Relaxed structures from a DFT study of these cases:
- Ga on Cu's site in CuAl2 (I4/mcm)
- Ga on Al's site in CuAl2 (I4/mcm)

They can include metastable forms and reference structures, such as a clean host or a free molecule. Learned potentials proposed many of the starting structures, and made any amorphous part.

A periodic cell (Al128Cu63Ga), relaxed in r2SCAN:
192
Lattice="-12.0028 0 -9.6007 0 12.0028 -9.6007 12.0028 0 -9.6007" pbc="T T T"
Al 0.953 8.048 -23.999
Al -0.957 9.962 -24.007
Al -3.955 11.05 -23.999
Al 2.041 11.046 -24.007
Cu 0 6.003 -22.802
Cu -2.999 9.003 -22.8
Cu 2.999 9.004 -22.8
Al 2.042 6.962 -21.601
Al -0.956 8.047 -21.601
Al -5.041 9.961 -21.601
Al 0.956 9.959 -21.602
Al -2.043 11.047 -21.602
Al 3.956 11.047 -21.601
Cu 0 6.002 -20.402
Cu -2.999 9.003 -20.402
Cu 2.999 9.003 -20.402
Al 0.986 2.137 -19.155
Al -0.972 3.967 -19.202
Al -3.959 5.057 -19.2
Al 2.049 5.055 -19.199
Al -2.042 6.962 -19.202
Al 3.96 6.961 -19.202
Al -5.042 8.043 -19.202
Al 0.956 8.047 -19.202
Al 6.946 8.043 -19.2
Al -6.948 9.954 -19.199
Al -0.956 9.959 -19.201
Al 5.041 9.961 -19.202
Al -9.866 11.016 -19.155
Al -3.956 11.047 -19.202
Al 2.043 11.047 -19.201
Al 8.036 11.031 -19.202
Cu 0 0 -18.02
Cu -3.014 3.024 -17.991
Cu 3.024 3.014 -17.991
Cu -6.001 6.001 -18.001
Cu 0 6.003 -18.001
Cu 6.001 6.001 -18.001
Cu -8.989 8.978 -17.991
Cu -2.999 9.004 -18.003
Cu 2.999 9.003 -18.003
Cu 8.978 8.989 -17.991
Al -3.962 0.962 -16.792
Al 2.052 0.953 -16.806
Al -0.953 2.052 -16.806
Al -5.051 3.96 -16.796
Al 0.962 3.962 -16.792
Al -2.042 5.051 -16.795
Al 3.96 5.051 -16.796
Al -3.958 6.958 -16.804
Al 2.045 6.96 -16.805
Al 8.043 6.951 -16.796
Al -6.951 8.043 -16.796
Al -0.953 8.048 -16.804
Al 5.045 8.045 -16.804
Al 11.041 8.04 -16.792
Al -11.05 9.951 -16.806
Al -5.042 9.958 -16.805
Al 0.957 9.962 -16.796
Al 6.951 9.96 -16.795
Al -8.04 11.041 -16.792
Al -2.041 11.046 -16.796
Al 3.955 11.05 -16.804
Al 9.951 11.05 -16.806
Cu 0 0 -15.608
Cu -2.999 3.005 -15.596
Cu 3.005 2.999 -15.596
Cu -6.001 6.001 -15.601
Cu 0.003 6.001 -15.601
Cu 6.001 6.001 -15.601
Cu -9.004 8.998 -15.596
Cu -2.999 8.998 -15.606
Cu 3.005 9.004 -15.606
Cu 8.998 9.004 -15.596
Cu -6.001 11.999 -15.601
Al -2.041 0.957 -14.406
Al 3.955 0.953 -14.399
Al -5.042 2.045 -14.398
Al 0.957 2.041 -14.406
Al 6.951 2.042 -14.407
Al -6.951 3.96 -14.406
Al -0.953 3.955 -14.399
Al 5.045 3.958 -14.398
Al -3.958 5.045 -14.398
Al 2.045 5.042 -14.398
Al -9.96 5.051 -14.407
Al 8.043 5.051 -14.406
Al -8.045 6.958 -14.398
Al -2.042 6.951 -14.407
Al 3.96 6.951 -14.406
Al 9.958 6.96 -14.398
Al -5.051 8.043 -14.406
Al 0.962 8.04 -14.41
Al 6.958 8.045 -14.398
Al -6.96 9.958 -14.398
Al -0.953 9.951 -14.397
Al 5.051 9.96 -14.407
Al -3.962 11.041 -14.41
Al 2.052 11.05 -14.397
Cu -5.999 0 -13.201
Cu 0 0 -13.202
Cu 5.999 0 -13.201
Cu -8.989 3.024 -13.211
Cu -2.999 2.999 -13.199
Cu 2.999 2.999 -13.199
Cu 8.978 3.014 -13.211
Cu -6.001 6.001 -13.202
Cu 0 5.999 -13.201
Cu 6.001 6.001 -13.202
Cu -3.014 8.978 -13.211
Cu 3.024 8.989 -13.211
Al -9.866 0.986 -12.047
Al -3.956 0.956 -12
Al 2.043 0.956 -12.002
Al 8.036 0.972 -12
Al -6.948 2.049 -12.004
Al -0.956 2.043 -12.002
Al 5.041 2.042 -12.001
Al 11.016 2.137 -12.047
Al -11.031 3.967 -12
Al -5.042 3.96 -12
Al 0.956 3.956 -12
Al 6.946 3.959 -12.002
Al -2.042 5.041 -12.001
Al 3.96 5.042 -12
Al -8.043 5.057 -12.002
Al 9.954 5.055 -12.004
Al -3.959 6.946 -12.002
Al 2.049 6.948 -12.004
Al 8.043 6.961 -12
Al -6.961 8.043 -12
Al -0.972 8.036 -12
Al 5.057 8.043 -12.002
Al 0.986 9.866 -12.047
Al -5.055 9.954 -12.004
Al -2.137 11.016 -12.047
Al 3.967 11.031 -12
Cu -6.001 0 -10.801
Cu 0 0 -10.801
Cu 6.001 0 -10.801
Cu -8.991 3.012 -10.801
Cu -2.999 2.999 -10.801
Cu 2.999 2.999 -10.801
Cu 8.991 3.012 -10.801
Cu -6.001 6.001 -10.801
Cu 0 6.001 -10.801
Cu 6.001 6.001 -10.801
Cu -3.012 8.991 -10.801
Cu 3.012 8.991 -10.801
Al -8.036 0.972 -9.601
Al -2.043 0.956 -9.6
Al 3.956 0.956 -9.602
Al 9.866 0.986 -9.554
Al -5.041 2.042 -9.601
Al 0.956 2.043 -9.6
Al 6.948 2.049 -9.598
Al -6.946 3.959 -9.6
Al -0.956 3.956 -9.602
Al 5.042 3.96 -9.602
Al -3.96 5.042 -9.602
Al 2.042 5.041 -9.601
Al -2.049 6.948 -9.598
Al 3.959 6.946 -9.6
Al 0.972 8.036 -9.601
Al -0.986 9.866 -9.554
Cu -5.999 0 -8.4
Cu 0 0 -8.399
Cu 5.999 0 -8.4
Cu -2.999 2.999 -8.403
Cu 2.999 2.999 -8.403
Cu 0 5.999 -8.4
Al -3.955 0.953 -7.203
Al 2.041 0.957 -7.195
Al -6.951 2.042 -7.194
Al -0.957 2.041 -7.195
Al 5.042 2.045 -7.204
Al -5.045 3.958 -7.203
Al 0.953 3.955 -7.203
Al -2.045 5.042 -7.204
Al 3.958 5.045 -7.203
Al 2.042 6.951 -7.194
Cu 0 0 -5.993
Cu 6.001 0.003 -6
Cu -3.005 2.999 -6.005
Cu 2.999 3.005 -6.005
Cu -0.003 6.001 -6
Al -2.052 0.953 -4.796
Al 3.962 0.962 -4.81
Al 0.953 2.052 -4.796
Al -0.962 3.962 -4.81
Cu 0 0 -3.582
Ga 0 0 -1.2

A periodic cell (Al127Cu64Ga), relaxed in r2SCAN:
192
Lattice="-12.0028 0 -9.6007 0 12.0028 -9.6007 12.0028 0 -9.6007" pbc="T T T"
Cu 0 12 -27.605
Al -2.048 11.047 -26.397
Cu 0 12.001 -25.203
Al 0.956 8.045 -24
Al -0.957 9.958 -24
Al -3.956 11.048 -24.002
Al 2.043 11.046 -24.002
Cu 0 6 -22.801
Cu -3.002 9.002 -22.801
Cu 3.001 9.002 -22.802
Al 2.045 6.957 -21.602
Al -0.957 8.045 -21.602
Al -5.045 9.96 -21.602
Al 0.956 9.958 -21.602
Al -8.037 11.049 -21.602
Al -2.045 11.047 -21.602
Al 3.955 11.045 -21.602
Cu 0 6 -20.403
Cu -3.002 9.002 -20.403
Cu 3.001 9.002 -20.401
Al 0.959 2.041 -19.203
Al -0.956 3.953 -19.203
Al -3.957 5.045 -19.201
Al 2.046 5.046 -19.202
Al -2.046 6.957 -19.203
Al 3.959 6.959 -19.202
Al -5.049 8.047 -19.203
Al 0.956 8.045 -19.203
Al 6.96 8.048 -19.203
Al -6.961 9.961 -19.203
Al -0.957 9.958 -19.203
Al 5.045 9.957 -19.2
Al -9.96 11.045 -19.21
Al -3.956 11.048 -19.202
Al 2.043 11.046 -19.201
Al 8.042 11.046 -19.199
Cu -3.001 3.001 -18.001
Cu 3.001 2.999 -18.003
Cu -6.001 6.001 -18.001
Cu -0.001 5.999 -18.005
Cu 6.002 6.003 -18.002
Cu -9.005 9.002 -18.004
Cu -3.003 9.001 -18.005
Cu 2.999 9.002 -18
Cu 8.996 9.001 -17.997
Cu 0 12.001 -18
Al 2.044 0.955 -16.802
Al -0.956 2.042 -16.803
Al -5.044 3.958 -16.8
Al 0.956 3.953 -16.804
Al -2.045 5.045 -16.802
Al 3.958 5.044 -16.802
Al -9.957 6.954 -16.796
Al -3.958 6.957 -16.802
Al 2.045 6.954 -16.807
Al 8.045 6.957 -16.801
Al -6.96 8.046 -16.803
Al -0.959 8.043 -16.805
Al 5.043 8.046 -16.8
Al 11.044 8.043 -16.798
Al -11.049 9.956 -16.804
Al -5.049 9.958 -16.804
Al 0.954 9.956 -16.799
Al 6.954 9.958 -16.798
Al -8.047 11.046 -16.802
Al -2.048 11.047 -16.807
Al 3.956 11.046 -16.8
Cu -2.999 3.001 -15.601
Cu 3.001 2.999 -15.602
Cu -6.001 6.003 -15.601
Cu -0.001 5.995 -15.606
Cu 6.001 6.001 -15.602
Cu -9.004 9.002 -15.602
Cu -3.007 9.001 -15.606
Cu 2.998 9.002 -15.599
Cu 9 9.001 -15.598
Cu 0 12 -15.599
Al -2.043 0.958 -14.4
Al 3.956 0.955 -14.403
Al -5.043 2.046 -14.401
Al 0.955 2.044 -14.402
Al 6.956 2.045 -14.403
Al -6.956 3.959 -14.401
Al -0.954 3.959 -14.4
Al 5.045 3.956 -14.403
Al -9.956 5.046 -14.401
Al -3.953 5.049 -14.401
Al 2.044 5.041 -14.404
Al 8.045 5.045 -14.401
Al -8.044 6.959 -14.4
Al -2.038 6.964 -14.4
Al 3.955 6.954 -14.402
Al 9.957 6.957 -14.4
Al -5.043 8.048 -14.4
Al 0.957 8.037 -14.418
Al 6.954 8.047 -14.4
Al -6.958 9.957 -14.402
Al -0.965 9.959 -14.418
Al 5.042 9.961 -14.4
Al -3.961 11.046 -14.404
Al 2.043 11.045 -14.393
Cu -5.997 0.003 -13.201
Cu 0 0 -13.201
Cu 5.997 -0.001 -13.202
Cu -8.999 3.005 -13.201
Cu -2.998 3.004 -13.201
Cu 3 2.997 -13.202
Cu 9.002 3.001 -13.202
Cu -5.998 6.004 -13.201
Cu 0.005 6.01 -13.201
Cu 6.001 6.001 -13.202
Cu -2.992 9.007 -13.201
Cu 3.003 8.996 -13.2
Al -9.956 0.965 -12.001
Al -3.954 0.959 -12.001
Al 2.043 0.955 -12.001
Al 8.032 0.966 -12.001
Al -6.956 2.046 -12.001
Al -0.954 2.047 -12.001
Al 5.044 2.043 -12.001
Al -11.045 3.957 -12.001
Al -5.044 3.958 -12.001
Al 0.958 3.96 -12.001
Al 6.957 3.956 -12.001
Al -8.043 5.048 -12.001
Al -2.04 5.05 -12.001
Al 3.967 5.032 -12.001
Al 9.957 5.045 -12.001
Al 2.062 6.935 -12.001
Al -3.952 6.962 -12.001
Al 8.045 6.957 -12.001
Al -6.955 8.048 -12.001
Al 5.046 8.045 -12.001
Al -0.94 8.062 -12.001
Ga 0.931 9.933 -12.001
Al -5.042 9.96 -12.001
Al -2.067 11.064 -12.001
Cu -5.997 0.003 -10.801
Cu 0 0 -10.801
Cu 5.997 -0.001 -10.8
Cu -8.999 3.005 -10.801
Cu -2.998 3.004 -10.801
Cu 3 2.997 -10.8
Cu 9.002 3.001 -10.8
Cu -5.998 6.004 -10.801
Cu 0.005 6.01 -10.801
Cu 6.001 6.001 -10.8
Cu -2.992 9.007 -10.801
Cu 3.003 8.996 -10.802
Al -8.046 0.956 -9.603
Al -2.043 0.958 -9.602
Al 3.956 0.955 -9.599
Al 9.955 0.954 -9.6
Al -5.043 2.046 -9.601
Al 0.955 2.044 -9.6
Al 6.956 2.045 -9.599
Al -6.956 3.959 -9.601
Al -0.954 3.959 -9.602
Al 5.045 3.956 -9.599
Al -3.953 5.049 -9.601
Al 2.044 5.041 -9.598
Al -2.038 6.964 -9.602
Al 3.955 6.954 -9.6
Al 0.957 8.037 -9.584
Al -0.965 9.959 -9.584
Cu -6.003 0.001 -8.402
Cu 6 0 -8.399
Cu -2.999 3.001 -8.401
Cu 3.001 2.999 -8.399
Cu -0.001 5.995 -8.396
Al -3.958 0.957 -7.201
Al 2.044 0.955 -7.199
Al 8.044 0.957 -7.2
Al -6.956 2.046 -7.201
Al -0.956 2.042 -7.199
Al 5.046 2.046 -7.2
Al -5.044 3.958 -7.202
Al 0.956 3.953 -7.198
Al -2.045 5.045 -7.2
Al 3.958 5.044 -7.2
Cu -6.003 0 -6.002
Cu 6 0.001 -5.999
Cu -3.001 3.001 -6.001
Cu 3.001 2.999 -5.999
Cu -0.001 5.999 -5.997
Al -2.048 0.954 -4.801
Al 3.957 0.956 -4.798
Al 0.959 2.041 -4.799
Al -0.956 3.953 -4.799
Cu -0.006 0.002 -3.599
Al -0.957 2.045 -2.4
Cu -0.006 0.002 -1.202
